Relaxed crystal structures

Rb2Hg(TeO3)2 (R-3m), relaxed in r2SCAN+rVV10:
{"group": "R-3m", "cell": {"a": 5.993, "c": 19.939}, "sites": [["Rb", "6c", 0, 0, 0.1909], ["Hg", "3a", 0, 0, 0], ["Te", "6c", 0, 0, 0.3717], ["O", "18h", 0.1604, 0.8396, 0.5863]]}

Rb2TeO4 (I4/mmm), relaxed in r2SCAN+rVV10:
{"group": "I4/mmm", "cell": {"a": 3.994, "c": 13.908}, "sites": [["Te", "2a", 0, 0, 0], ["O", "4c", 0, 0.5, 0], ["O", "4e", 0, 0, 0.1332], ["Rb", "4e", 0, 0, 0.3395]]}

Hg3O2(TeO3) (P3m1), relaxed in r2SCAN+rVV10:
{"group": "P3m1", "cell": {"a": 6.95, "c": 3.524}, "sites": [["Hg", "3d", 0.497, 0.503, 0], ["O", "1b", "1/3", "2/3", 0.8195], ["O", "1c", "2/3", "1/3", 0.1255], ["Te", "1a", 0, 0, 0.1305], ["O", "3d", 0.1382, 0.8618, 0.3814]]}

Rb2HgTeO4 (P4/mmm), relaxed in r2SCAN+rVV10:
{"group": "P4/mmm", "cell": {"a": 3.975, "c": 9.727}, "sites": [["Te", "1a", 0, 0, 0], ["O", "2f", 0, 0.5, 0], ["O", "2g", 0, 0, 0.1908], ["Rb", "2h", 0.5, 0.5, 0.2312], ["Hg", "1b", 0, 0, 0.5]]}

Rb2HgO2 (P42/mcm), relaxed in r2SCAN+rVV10:
{"group": "P4_2/mcm", "cell": {"a": 6.266, "c": 7.3}, "sites": [["Hg", "2a", 0, 0, 0], ["O", "4i", 0.2217, 0.2217, 0], ["Rb", "4e", 0, 0.5, 0.25]]}

Rb2Te (P-62m), relaxed in r2SCAN+rVV10:
{"group": "P-62m", "cell": {"a": 9.321, "c": 5.402}, "sites": [["Rb", "3f", 0.2549, 0, 0], ["Rb", "3g", 0.5806, 0, 0.5], ["Te", "2c", "1/3", "2/3", 0], ["Te", "1b", 0, 0, 0.5]]}
